Relaxed structures from a DFT study of an adlayer of Cp on Si-terminated Mo3Si(110)

They can include metastable forms and reference structures, such as a clean host or a free molecule. Learned potentials proposed many of the starting structures, and made any amorphous part.

A slab (C15H15Mo48Si24), relaxed in rev-vdW-DF2 with the first 32 atoms held:
102
Lattice="11.9807 0 0 -3.9936 11.2955 0 0 0 25" pbc="T T F"
Si 5.99 0 6
Si 9.984 1.412 6
Si 1.997 2.824 6
Si 5.99 4.236 6
Si -1.997 5.648 6
Si 1.997 7.06 6
Si 5.99 8.472 6
Si -1.997 9.884 6
Mo 0.499 0.706 6.865
Mo 3.494 0.706 6.865
Mo -0.499 3.53 6.865
Mo 8.486 3.53 6.865
Mo 4.493 6.354 6.865
Mo 7.488 6.354 6.865
Mo 0.499 9.178 6.865
Mo 3.494 9.178 6.865
Mo 7.987 0.706 7.729
Mo 5.99 2.118 7.729
Mo 3.994 3.53 7.729
Mo 1.997 4.942 7.729
Mo 0 6.354 7.729
Mo -1.997 7.766 7.729
Mo 7.987 9.178 7.729
Mo 5.99 10.589 7.729
Mo 1.498 2.118 8.594
Mo 10.483 2.118 8.594
Mo 6.489 4.942 8.594
Mo 9.485 4.942 8.594
Mo 2.496 7.766 8.594
Mo 5.491 7.766 8.594
Mo -1.498 10.589 8.594
Mo 1.498 10.589 8.594
Si 3.992 1.405 9.445
Si 7.991 2.827 9.45
Si -0.008 4.239 9.443
Si 4 5.656 9.432
Si 7.983 7.062 9.414
Si -0.015 8.483 9.444
Si 4.003 9.867 9.433
Si -3.99 11.284 9.433
Mo 9.436 0.629 10.314
Mo 6.548 0.788 10.308
Mo 5.457 3.452 10.328
Mo 2.549 3.605 10.293
Mo 1.434 6.291 10.317
Mo -1.473 6.454 10.313
Mo -2.563 9.09 10.385
Mo 6.574 9.243 10.37
Mo 9.985 3.539 11.131
Mo 7.991 4.952 11.149
Mo 5.992 6.336 11.137
Mo 3.974 7.747 11.141
Mo 1.999 9.175 11.123
Mo 1.993 0.701 11.162
Mo 0.005 2.111 11.155
Mo 0.01 10.589 11.155
Mo 4.4 10.513 12.045
Mo 4.438 2.049 12.053
Mo 0.467 4.874 12.058
Mo 3.534 4.993 12.052
Mo -0.361 7.832 12.128
Mo 7.548 2.23 12.165
Mo 8.385 7.585 12.213
Mo 7.549 10.796 12.19
Si 6.041 0.078 12.671
Si 9.911 1.395 12.659
Si 2.052 2.895 12.678
Si -1.905 5.697 12.676
Si 5.924 8.489 12.68
Si -1.947 9.831 12.712
Si 5.944 4.239 12.772
Si 2.018 7.013 12.763
C 8.387 8.222 14.317
H 8.598 3.582 14.393
C 6.916 8.622 14.428
H 0.346 9.195 14.439
C -2.758 9.519 14.459
C 7.575 3.288 14.626
C 6.919 10.1 14.605
C 8.2 10.612 14.555
C 6.445 4.238 14.744
C 1.931 7.593 14.729
C 0.567 8.153 14.67
H 0.472 0.358 14.762
H 2.806 8.241 14.843
H 6.024 10.662 14.866
H 6.639 5.291 14.98
H 8.668 7.421 15.012
C 7.151 2.057 15.115
H 7.764 1.163 15.193
C -0.298 7.2 15.206
H 6.323 8.052 15.164
H -1.373 7.306 15.313
H -2.035 9.52 15.294
C 5.393 3.489 15.419
C 1.799 6.322 15.413
C 5.797 2.184 15.583
H 2.626 5.643 15.614
C 0.46 6.066 15.636
H 4.406 3.886 15.652
H 5.191 1.371 15.98
H 0.041 5.15 16.049

A slab (C15H15Mo48Si24), relaxed in rev-vdW-DF2 with the first 32 atoms held:
102
Lattice="11.9807 0 0 -3.9936 11.2955 0 0 0 25" pbc="T T F"
Si 5.99 0 6
Si 9.984 1.412 6
Si 1.997 2.824 6
Si 5.99 4.236 6
Si -1.997 5.648 6
Si 1.997 7.06 6
Si 5.99 8.472 6
Si -1.997 9.884 6
Mo 0.499 0.706 6.865
Mo 3.494 0.706 6.865
Mo -0.499 3.53 6.865
Mo 8.486 3.53 6.865
Mo 4.493 6.354 6.865
Mo 7.488 6.354 6.865
Mo 0.499 9.178 6.865
Mo 3.494 9.178 6.865
Mo 7.987 0.706 7.729
Mo 5.99 2.118 7.729
Mo 3.994 3.53 7.729
Mo 1.997 4.942 7.729
Mo 0 6.354 7.729
Mo -1.997 7.766 7.729
Mo 7.987 9.178 7.729
Mo 5.99 10.589 7.729
Mo 1.498 2.118 8.594
Mo 10.483 2.118 8.594
Mo 6.489 4.942 8.594
Mo 9.485 4.942 8.594
Mo 2.496 7.766 8.594
Mo 5.491 7.766 8.594
Mo -1.498 10.589 8.594
Mo 1.498 10.589 8.594
Si 3.993 1.417 9.449
Si 8.007 2.825 9.42
Si 0.005 4.235 9.418
Si 3.989 5.658 9.412
Si 7.989 7.06 9.429
Si 0.01 8.475 9.438
Si 3.993 9.893 9.413
Si 0.004 0.02 9.45
Mo 6.546 0.771 10.299
Mo 5.438 3.441 10.312
Mo 2.531 3.598 10.312
Mo -1.402 6.427 10.337
Mo -2.545 9.115 10.313
Mo 6.519 9.3 10.328
Mo 9.438 0.603 10.389
Mo 1.414 6.275 10.379
Mo 9.995 3.537 11.127
Mo 7.98 4.941 11.131
Mo 5.999 6.347 11.126
Mo 3.994 7.774 11.111
Mo 0.008 10.601 11.142
Mo 2.008 0.734 11.171
Mo 0.024 2.148 11.197
Mo 2.013 9.199 11.167
Mo 7.526 2.244 12.012
Mo 3.601 5.031 11.967
Mo 8.421 7.681 12.04
Mo 4.412 1.971 12.18
Mo 0.405 4.8 12.247
Mo -0.427 7.955 12.195
Mo 7.618 10.705 12.206
Mo 4.391 10.431 12.269
Si -2.015 5.698 12.635
Si 6.033 8.47 12.614
Si 6.053 0.09 12.663
Si 9.945 1.473 12.7
Si 5.934 4.169 12.669
Si 2.073 7.046 12.691
Si -2.015 9.873 12.675
Si 2.065 2.903 12.785
C 0.589 5.376 14.352
C -0.876 5.726 14.379
C 5.599 9.56 14.372
C 4.819 10.835 14.377
C 11.149 0.032 14.527
C 9.807 0.701 14.482
C 1.385 6.688 14.474
C 0.33 7.756 14.545
C 7.031 9.946 14.541
H 5.034 2.374 14.613
C -0.942 7.205 14.56
H 0.094 0.565 14.727
C 4.032 1.941 14.655
H -1.855 7.722 14.847
H 0.556 8.799 14.768
H 7.802 9.24 14.841
C 2.819 2.742 14.853
H 2.872 3.82 15.017
H 0.881 4.581 15.043
H -1.506 5.103 15.033
H 5.198 8.735 14.978
H 3.947 10.874 15.034
C 3.745 0.649 15.14
H 0.446 11.106 15.134
H 9.611 1.412 15.301
H 2.123 6.713 15.292
C 1.869 1.894 15.499
C 2.423 0.614 15.626
H 0.867 2.202 15.799
H -2.075 11.031 16.029

A slab (C15H15Mo48Si24), relaxed in rev-vdW-DF2 with the first 32 atoms held:
102
Lattice="11.9807 0 0 -3.9936 11.2955 0 0 0 25" pbc="T T F"
Si 5.99 0 6
Si 9.984 1.412 6
Si 1.997 2.824 6
Si 5.99 4.236 6
Si -1.997 5.648 6
Si 1.997 7.06 6
Si 5.99 8.472 6
Si -1.997 9.884 6
Mo 0.499 0.706 6.865
Mo 3.494 0.706 6.865
Mo -0.499 3.53 6.865
Mo 8.486 3.53 6.865
Mo 4.493 6.354 6.865
Mo 7.488 6.354 6.865
Mo 0.499 9.178 6.865
Mo 3.494 9.178 6.865
Mo 7.987 0.706 7.729
Mo 5.99 2.118 7.729
Mo 3.994 3.53 7.729
Mo 1.997 4.942 7.729
Mo 0 6.354 7.729
Mo -1.997 7.766 7.729
Mo 7.987 9.178 7.729
Mo 5.99 10.589 7.729
Mo 1.498 2.118 8.594
Mo 10.483 2.118 8.594
Mo 6.489 4.942 8.594
Mo 9.485 4.942 8.594
Mo 2.496 7.766 8.594
Mo 5.491 7.766 8.594
Mo -1.498 10.589 8.594
Mo 1.498 10.589 8.594
Si 3.99 1.407 9.448
Si 8.001 2.817 9.425
Si -0.014 4.243 9.423
Si 3.992 5.654 9.448
Si 7.982 7.071 9.415
Si -0.01 8.474 9.43
Si 4.003 9.87 9.425
Si -3.986 11.282 9.418
Mo 9.45 0.588 10.335
Mo 6.558 0.762 10.303
Mo 5.43 3.472 10.315
Mo 2.555 3.611 10.306
Mo 1.442 6.288 10.313
Mo -1.463 6.459 10.351
Mo -2.564 9.098 10.391
Mo 6.559 9.255 10.395
Mo 0.017 2.126 11.116
Mo 9.977 3.526 11.13
Mo 7.965 4.931 11.123
Mo 5.998 6.344 11.146
Mo 4.004 7.769 11.139
Mo -0.009 10.575 11.143
Mo 1.985 0.707 11.163
Mo 1.999 9.182 11.159
Mo 7.506 2.208 12.044
Mo 0.462 4.823 12.039
Mo 4.452 2.068 12.052
Mo 3.567 5.022 12.155
Mo 8.424 7.582 12.198
Mo -0.319 7.883 12.189
Mo 4.31 10.47 12.183
Mo 7.54 10.774 12.217
Si 9.912 1.452 12.611
Si -1.931 5.593 12.638
Si 5.963 0.09 12.676
Si 2.053 2.891 12.678
Si 2.008 6.983 12.661
Si 6.011 8.419 12.717
Si -2.026 9.925 12.728
Si 5.991 4.201 12.774
C 10.264 0.393 14.345
C 8.949 7.905 14.309
C 7.037 10.394 14.322
H 4.434 6.463 14.403
C -2.247 6.612 14.378
C 8.832 0.022 14.543
C -0.684 8.384 14.548
C -2.016 9.059 14.464
C 6.01 9.254 14.469
C 4.683 9.941 14.54
C -0.824 7.008 14.576
C 5.857 4.719 14.748
C 4.554 5.412 14.659
H 8.066 0.749 14.807
H -0.046 6.293 14.833
H 0.242 8.916 14.779
H 3.751 9.425 14.777
H 6.774 5.288 14.94
H 10.682 1.187 14.984
H 8.096 7.947 14.995
H 7.889 10.355 15.008
H 9.333 5.837 15.05
C 3.582 4.564 15.179
H 2.522 4.793 15.258
H 6.196 8.561 15.309
H -2.21 9.746 15.307
C 5.573 3.472 15.443
C 4.215 3.36 15.64
H 6.318 2.71 15.669
H 3.695 2.496 16.051

A slab (C20H20Mo48Si24), relaxed in rev-vdW-DF2 with the first 32 atoms held:
112
Lattice="11.9807 0 0 -3.9936 11.2955 0 0 0 25" pbc="T T F"
Si 5.99 0 6
Si 9.984 1.412 6
Si 1.997 2.824 6
Si 5.99 4.236 6
Si -1.997 5.648 6
Si 1.997 7.06 6
Si 5.99 8.472 6
Si -1.997 9.884 6
Mo 0.499 0.706 6.865
Mo 3.494 0.706 6.865
Mo -0.499 3.53 6.865
Mo 8.486 3.53 6.865
Mo 4.493 6.354 6.865
Mo 7.488 6.354 6.865
Mo 0.499 9.178 6.865
Mo 3.494 9.178 6.865
Mo 7.987 0.706 7.729
Mo 5.99 2.118 7.729
Mo 3.994 3.53 7.729
Mo 1.997 4.942 7.729
Mo 0 6.354 7.729
Mo -1.997 7.766 7.729
Mo 7.987 9.178 7.729
Mo 5.99 10.589 7.729
Mo 1.498 2.118 8.594
Mo 10.483 2.118 8.594
Mo 6.489 4.942 8.594
Mo 9.485 4.942 8.594
Mo 2.496 7.766 8.594
Mo 5.491 7.766 8.594
Mo -1.498 10.589 8.594
Mo 1.498 10.589 8.594
Si 0.003 0.012 9.448
Si 3.992 1.414 9.448
Si 7.993 2.825 9.44
Si -0.002 4.227 9.447
Si 3.997 5.66 9.448
Si 7.985 7.062 9.448
Si 0.006 8.473 9.44
Si 3.991 9.875 9.447
Mo 9.446 0.605 10.312
Mo 6.551 0.764 10.319
Mo 5.426 3.476 10.322
Mo 2.535 3.632 10.311
Mo 1.459 6.253 10.312
Mo -1.436 6.412 10.319
Mo -2.561 9.123 10.322
Mo 6.529 9.28 10.311
Mo 2.008 0.711 11.137
Mo 9.982 3.533 11.14
Mo 7.987 4.94 11.145
Mo 6.001 6.359 11.137
Mo 1.995 9.181 11.14
Mo 0 10.588 11.145
Mo 0.005 2.122 11.152
Mo 3.999 7.769 11.152
Mo 7.525 2.186 12.022
Mo -0.462 7.834 12.022
Mo 4.477 2.057 12.052
Mo 8.471 7.704 12.052
Mo 0.424 4.822 12.163
Mo 3.579 5.063 12.168
Mo 4.417 10.47 12.162
Mo 7.573 10.711 12.169
Si 9.911 1.367 12.655
Si 2.091 2.892 12.655
Si 1.924 7.015 12.655
Si 6.085 8.54 12.654
Si 5.986 0.016 12.778
Si 5.997 4.189 12.776
Si -2.001 5.663 12.778
Si -1.991 9.838 12.776
H 0.412 0.853 14.316
H 4.416 6.505 14.311
C 4.536 5.46 14.597
C -3.456 11.104 14.599
C 5.845 4.787 14.736
C -2.144 10.437 14.735
H 8.429 0.098 14.762
C -0.332 4.986 14.781
C -1.793 5.269 14.771
H 0.434 5.76 14.766
C 3.663 10.626 14.779
C 2.204 10.919 14.771
H 6.752 5.381 14.894
H -1.24 11.036 14.891
C -0.16 3.651 15.127
C 3.567 4.625 15.147
C 3.826 9.29 15.127
H 5.841 0.565 15.207
H 0.797 3.143 15.242
C 9.568 4.02 15.179
H 2.507 4.855 15.227
H -2.156 6.208 15.209
H 4.78 8.776 15.24
C 1.576 9.675 15.181
C 7.561 10.264 15.152
H 6.5 10.488 15.233
H 8.494 3.866 15.269
H 0.501 9.529 15.274
C 10.539 3.058 15.356
C 2.541 8.706 15.358
C 5.569 3.575 15.488
C -2.413 9.223 15.487
H 10.372 2.018 15.638
H 2.367 7.668 15.642
C 4.209 3.454 15.674
C 8.209 9.095 15.676
H 6.324 2.841 15.772
H -1.655 8.491 15.767
H 3.696 2.61 16.135
H 7.7 8.248 16.136

A slab (C20H20Mo48Si24), relaxed in rev-vdW-DF2 with the first 32 atoms held:
112
Lattice="11.9807 0 0 -3.9936 11.2955 0 0 0 25" pbc="T T F"
Si 5.99 0 6
Si 9.984 1.412 6
Si 1.997 2.824 6
Si 5.99 4.236 6
Si -1.997 5.648 6
Si 1.997 7.06 6
Si 5.99 8.472 6
Si -1.997 9.884 6
Mo 0.499 0.706 6.865
Mo 3.494 0.706 6.865
Mo -0.499 3.53 6.865
Mo 8.486 3.53 6.865
Mo 4.493 6.354 6.865
Mo 7.488 6.354 6.865
Mo 0.499 9.178 6.865
Mo 3.494 9.178 6.865
Mo 7.987 0.706 7.729
Mo 5.99 2.118 7.729
Mo 3.994 3.53 7.729
Mo 1.997 4.942 7.729
Mo 0 6.354 7.729
Mo -1.997 7.766 7.729
Mo 7.987 9.178 7.729
Mo 5.99 10.589 7.729
Mo 1.498 2.118 8.594
Mo 10.483 2.118 8.594
Mo 6.489 4.942 8.594
Mo 9.485 4.942 8.594
Mo 2.496 7.766 8.594
Mo 5.491 7.766 8.594
Mo -1.498 10.589 8.594
Mo 1.498 10.589 8.594
Si -0.003 0.008 9.439
Si 3.998 1.417 9.421
Si 7.979 2.834 9.431
Si 0.015 4.222 9.447
Si 4.006 5.65 9.431
Si 7.981 7.066 9.441
Si 0.012 8.482 9.448
Si 3.99 9.881 9.449
Mo 9.445 0.609 10.308
Mo 6.527 0.775 10.321
Mo 1.471 6.251 10.312
Mo -1.435 6.418 10.305
Mo -2.555 9.129 10.314
Mo 6.527 9.278 10.309
Mo 5.405 3.453 10.386
Mo 2.576 3.609 10.355
Mo 2.004 0.705 11.117
Mo -0.011 2.107 11.145
Mo 9.991 3.537 11.134
Mo 8.013 4.953 11.13
Mo 5.999 6.365 11.148
Mo 2.001 9.194 11.135
Mo 3.994 7.767 11.157
Mo 0.011 10.619 11.172
Mo 7.582 2.18 11.992
Mo 8.472 7.712 12.038
Mo -0.475 7.837 12.019
Mo 0.397 4.854 12.133
Mo 4.401 1.973 12.236
Mo 3.564 5.152 12.205
Mo 4.423 10.437 12.158
Mo 7.579 10.7 12.159
Si 1.975 2.865 12.642
Si 9.918 1.345 12.654
Si 6.074 4.234 12.687
Si 1.898 7.065 12.664
Si 6.095 8.535 12.652
Si 6.027 0.025 12.791
Si -2.007 5.684 12.77
Si -1.991 9.853 12.764
C 4.588 2.561 14.33
H 0.304 0.792 14.377
C 3.124 2.933 14.371
C 5.404 3.86 14.466
C 3.087 4.416 14.549
C 4.369 4.941 14.54
H 4.737 10.941 14.596
C -3.478 11.053 14.65
C 3.827 10.338 14.669
C -2.125 10.469 14.726
C 10.065 5.338 14.772
H 0.31 5.794 14.826
H 4.612 5.982 14.765
C 2.475 10.924 14.782
H -1.244 11.112 14.829
H 2.194 4.949 14.859
C -0.467 5.031 14.85
H 4.861 1.767 15.033
H 2.519 2.326 15.063
H 4.574 8.301 15.098
C 3.743 9.007 15.072
H 6.375 0.646 15.178
C -0.334 3.693 15.195
H 8.32 3.978 15.189
C 9.401 4.105 15.152
H 9.693 6.293 15.166
C 7.621 10.148 15.238
H 0.602 3.162 15.35
H 6.134 3.867 15.292
C 1.639 9.865 15.302
C 10.345 3.124 15.37
C 2.397 8.712 15.434
H 6.55 10.289 15.358
C -2.278 9.236 15.474
H 0.574 9.956 15.503
H 10.145 2.087 15.638
H -1.462 8.551 15.707
C 8.361 9.022 15.72
H 2.032 7.743 15.774
H 7.926 8.139 16.189

A slab (C20H20Mo48Si24), relaxed in rev-vdW-DF2 with the first 32 atoms held:
112
Lattice="11.9807 0 0 -3.9936 11.2955 0 0 0 25" pbc="T T F"
Si 5.99 0 6
Si 9.984 1.412 6
Si 1.997 2.824 6
Si 5.99 4.236 6
Si -1.997 5.648 6
Si 1.997 7.06 6
Si 5.99 8.472 6
Si -1.997 9.884 6
Mo 0.499 0.706 6.865
Mo 3.494 0.706 6.865
Mo -0.499 3.53 6.865
Mo 8.486 3.53 6.865
Mo 4.493 6.354 6.865
Mo 7.488 6.354 6.865
Mo 0.499 9.178 6.865
Mo 3.494 9.178 6.865
Mo 7.987 0.706 7.729
Mo 5.99 2.118 7.729
Mo 3.994 3.53 7.729
Mo 1.997 4.942 7.729
Mo 0 6.354 7.729
Mo -1.997 7.766 7.729
Mo 7.987 9.178 7.729
Mo 5.99 10.589 7.729
Mo 1.498 2.118 8.594
Mo 10.483 2.118 8.594
Mo 6.489 4.942 8.594
Mo 9.485 4.942 8.594
Mo 2.496 7.766 8.594
Mo 5.491 7.766 8.594
Mo -1.498 10.589 8.594
Mo 1.498 10.589 8.594
Si -0.003 0.009 9.44
Si 3.997 1.417 9.42
Si 7.978 2.833 9.432
Si 0.015 4.222 9.446
Si 4.005 5.649 9.431
Si 7.981 7.067 9.441
Si 0.01 8.482 9.447
Si 3.989 9.881 9.45
Mo 9.444 0.61 10.309
Mo 6.525 0.775 10.323
Mo 1.469 6.252 10.312
Mo -1.437 6.418 10.305
Mo -2.556 9.13 10.315
Mo 6.526 9.278 10.308
Mo 5.405 3.453 10.384
Mo 2.575 3.609 10.357
Mo 2.004 0.706 11.118
Mo -0.012 2.109 11.145
Mo 9.989 3.537 11.133
Mo 8.011 4.952 11.131
Mo 5.997 6.364 11.149
Mo 1.999 9.193 11.133
Mo 3.993 7.768 11.157
Mo 0.009 10.618 11.171
Mo 7.578 2.178 11.995
Mo 8.47 7.713 12.038
Mo -0.477 7.838 12.018
Mo 0.395 4.857 12.13
Mo 4.402 1.971 12.229
Mo 3.562 5.155 12.204
Mo 4.422 10.441 12.157
Mo 7.577 10.703 12.16
Si 1.971 2.866 12.648
Si 9.917 1.348 12.654
Si 6.07 4.231 12.688
Si 1.896 7.066 12.663
Si 6.092 8.537 12.651
Si 6.021 0.019 12.794
Si -2.01 5.685 12.77
Si -1.992 9.854 12.767
C 4.567 2.563 14.325
H 0.336 0.815 14.358
C 3.102 2.941 14.377
C 5.388 3.86 14.464
C 4.356 4.945 14.542
C 3.073 4.423 14.556
H 4.695 10.99 14.614
C -3.475 11.072 14.635
C 3.808 10.355 14.683
C -2.136 10.456 14.73
C 10.051 5.342 14.773
H 0.297 5.787 14.834
H 4.603 5.985 14.763
C 2.434 10.894 14.779
C -0.483 5.028 14.86
H 2.182 4.961 14.861
H -1.245 11.08 14.858
H 4.84 1.771 15.029
H 2.503 2.339 15.079
C 9.379 4.112 15.149
H 4.621 8.346 15.115
C 3.766 9.021 15.078
H 6.295 0.603 15.198
C -0.358 3.691 15.204
H 8.297 3.991 15.181
H 9.68 6.298 15.164
C 7.593 10.19 15.208
H 6.116 3.862 15.292
C 1.629 9.801 15.28
H 6.526 10.361 15.317
C 10.317 3.127 15.373
H 0.575 3.154 15.361
C 2.426 8.677 15.419
C -2.333 9.227 15.478
H 0.558 9.852 15.465
H 10.112 2.091 15.64
H -1.538 8.524 15.726
C 8.299 9.046 15.704
H 2.092 7.694 15.752
H 7.836 8.175 16.167

A slab (C20H20Mo48Si24), relaxed in rev-vdW-DF2 with the first 32 atoms held:
112
Lattice="11.9807 0 0 -3.9936 11.2955 0 0 0 25" pbc="T T F"
Si 5.99 0 6
Si 9.984 1.412 6
Si 1.997 2.824 6
Si 5.99 4.236 6
Si -1.997 5.648 6
Si 1.997 7.06 6
Si 5.99 8.472 6
Si -1.997 9.884 6
Mo 0.499 0.706 6.865
Mo 3.494 0.706 6.865
Mo -0.499 3.53 6.865
Mo 8.486 3.53 6.865
Mo 4.493 6.354 6.865
Mo 7.488 6.354 6.865
Mo 0.499 9.178 6.865
Mo 3.494 9.178 6.865
Mo 7.987 0.706 7.729
Mo 5.99 2.118 7.729
Mo 3.994 3.53 7.729
Mo 1.997 4.942 7.729
Mo 0 6.354 7.729
Mo -1.997 7.766 7.729
Mo 7.987 9.178 7.729
Mo 5.99 10.589 7.729
Mo 1.498 2.118 8.594
Mo 10.483 2.118 8.594
Mo 6.489 4.942 8.594
Mo 9.485 4.942 8.594
Mo 2.496 7.766 8.594
Mo 5.491 7.766 8.594
Mo -1.498 10.589 8.594
Mo 1.498 10.589 8.594
Si 11.966 0.012 9.425
Si 3.986 1.411 9.421
Si 7.996 2.818 9.428
Si 0.001 4.226 9.426
Si 3.991 5.649 9.429
Si 0.017 8.46 9.437
Si 3.991 9.886 9.408
Si 7.991 7.063 9.471
Mo 6.582 0.778 10.343
Mo 5.439 3.464 10.296
Mo 1.463 6.243 10.342
Mo -1.425 6.411 10.307
Mo -2.53 9.099 10.311
Mo 6.52 9.239 10.32
Mo 9.4 0.624 10.374
Mo 2.539 3.641 10.386
Mo 2.002 0.681 11.115
Mo 0.009 2.119 11.138
Mo 7.976 4.929 11.135
Mo 5.973 6.342 11.15
Mo 2.009 9.187 11.124
Mo -0.007 10.584 11.11
Mo 9.983 3.528 11.159
Mo 4.025 7.792 11.168
Mo 4.447 2.021 12.005
Mo 7.593 10.638 11.979
Mo 8.452 7.688 12.116
Mo -0.447 7.872 12.082
Mo 7.568 2.312 12.193
Mo 0.338 4.794 12.199
Mo 4.4 10.435 12.223
Mo 3.567 5.075 12.272
Si 5.961 0.038 12.64
Si -1.988 5.727 12.646
Si 1.952 7.068 12.617
Si 10.061 1.372 12.687
Si 2.02 2.737 12.695
Si 5.935 4.206 12.674
Si 6.032 8.491 12.798
Si -2.023 9.87 12.786
C 4.557 11.012 14.33
C 7.087 0.091 14.378
C 3.07 4.643 14.365
C 2.253 5.901 14.362
H 0.568 8.955 14.448
H -0.796 11.262 14.38
C 9.368 1.018 14.466
C 8.326 2.099 14.544
C 2.105 3.455 14.491
C 0.746 4.088 14.532
C 0.832 5.474 14.518
H 8.733 7.957 14.515
C 7.047 1.569 14.567
C 7.785 7.425 14.65
C -1.259 10.301 14.64
H 6.141 2.102 14.846
H 8.566 3.141 14.764
H -0.165 3.528 14.75
H 0.039 6.162 14.799
C 6.474 8.09 14.77
C -0.386 9.151 14.943
H 3.937 4.634 15.028
H 2.61 6.712 15.015
H 4.836 10.214 15.025
H 8.441 5.375 15.117
C 7.647 6.122 15.094
H 2.467 10.779 15.051
H 6.457 9.116 15.158
H 10.1 1.024 15.291
H 2.322 2.75 15.31
C 5.596 7.093 15.355
C 6.298 5.912 15.513
H 4.548 7.261 15.595
C -2.308 10.262 15.655
H -3.12 10.986 15.727
H 5.905 4.978 15.913
C -0.944 8.456 15.998
H -0.561 7.536 16.441
C -2.126 9.145 16.439
H -2.783 8.808 17.239

A slab (C25H25Mo48Si24), relaxed in rev-vdW-DF2 with the first 32 atoms held:
122
Lattice="11.9807 0 0 -3.9936 11.2955 0 0 0 25" pbc="T T F"
Si 5.99 0 6
Si 9.984 1.412 6
Si 1.997 2.824 6
Si 5.99 4.236 6
Si -1.997 5.648 6
Si 1.997 7.06 6
Si 5.99 8.472 6
Si -1.997 9.884 6
Mo 0.499 0.706 6.865
Mo 3.494 0.706 6.865
Mo -0.499 3.53 6.865
Mo 8.486 3.53 6.865
Mo 4.493 6.354 6.865
Mo 7.488 6.354 6.865
Mo 0.499 9.178 6.865
Mo 3.494 9.178 6.865
Mo 7.987 0.706 7.729
Mo 5.99 2.118 7.729
Mo 3.994 3.53 7.729
Mo 1.997 4.942 7.729
Mo 0 6.354 7.729
Mo -1.997 7.766 7.729
Mo 7.987 9.178 7.729
Mo 5.99 10.589 7.729
Mo 1.498 2.118 8.594
Mo 10.483 2.118 8.594
Mo 6.489 4.942 8.594
Mo 9.485 4.942 8.594
Mo 2.496 7.766 8.594
Mo 5.491 7.766 8.594
Mo -1.498 10.589 8.594
Mo 1.498 10.589 8.594
Si -0.004 0.015 9.445
Si 3.99 1.429 9.424
Si 7.983 2.844 9.428
Si 0.008 4.215 9.431
Si 4.008 5.629 9.42
Si 7.985 7.054 9.438
Si 0.01 8.451 9.427
Si 3.974 9.902 9.424
Mo 9.401 0.661 10.31
Mo 6.528 0.822 10.334
Mo 1.475 6.232 10.32
Mo -1.441 6.388 10.331
Mo -2.542 9.125 10.305
Mo 6.514 9.255 10.307
Mo 5.431 3.451 10.407
Mo 2.576 3.605 10.398
Mo 0.009 2.121 11.139
Mo 7.995 4.947 11.136
Mo 4.016 7.773 11.101
Mo 1.998 9.17 11.115
Mo -0.024 10.579 11.119
Mo 2.016 0.688 11.162
Mo 9.984 3.538 11.181
Mo 5.984 6.381 11.155
Mo 8.448 7.731 11.985
Mo -0.498 7.845 11.999
Mo 7.534 10.619 12.026
Mo 4.456 10.481 12.063
Mo 4.464 1.926 12.23
Mo 7.674 2.253 12.178
Mo 0.319 4.838 12.173
Mo 3.546 5.135 12.217
Si 1.918 7.095 12.596
Si 2.054 11.24 12.594
Si 10.02 1.303 12.678
Si 2.014 2.761 12.712
Si 5.995 4.319 12.722
Si 6.039 8.522 12.816
Si -2.012 9.856 12.835
Si 9.922 5.668 12.877
C 5.768 1.068 14.297
C 4.959 2.331 14.318
C 3.064 4.737 14.312
C 2.274 6.013 14.324
H 3.246 8.84 14.367
C 7.191 1.482 14.465
C 7.293 2.86 14.506
C 5.948 3.496 14.468
C 2.063 3.578 14.452
C 0.724 4.234 14.475
C 0.844 5.618 14.489
H 7.654 7.041 14.46
H 7.985 0.787 14.71
H 8.209 3.403 14.74
H -0.192 3.68 14.678
C 5.447 8.323 14.736
H 0.093 6.325 14.822
H 5.357 7.226 14.797
C -1.927 9.919 14.824
H 5.373 0.257 14.929
C 9.565 5.889 14.864
C 4.175 9.08 14.881
H 4.104 2.317 14.997
H 3.914 4.721 14.999
H -1.748 6.767 14.974
H 2.663 6.806 14.981
H -2.719 9.171 15.007
C 8.173 6.334 15.107
H -0.097 8.595 15.193
H 0.853 0.498 15.257
H 2.242 2.89 15.294
H 5.757 4.185 15.303
C -0.627 9.521 15.421
C -2.232 11.225 15.455
C 6.353 8.966 15.705
C 4.351 10.054 15.834
H 7.376 8.658 15.896
C 9.816 4.929 15.978
H -1.215 4.451 16.195
C 7.677 5.727 16.221
H 3.582 10.736 16.196
C 2.776 0.257 16.306
C 5.706 10.004 16.319
C -0.222 10.493 16.287
H 6.689 5.882 16.655
C 8.704 4.858 16.764
H 2.835 1.153 16.926
H 0.686 10.475 16.892
H 6.137 10.678 17.058
H 8.6 4.26 17.67
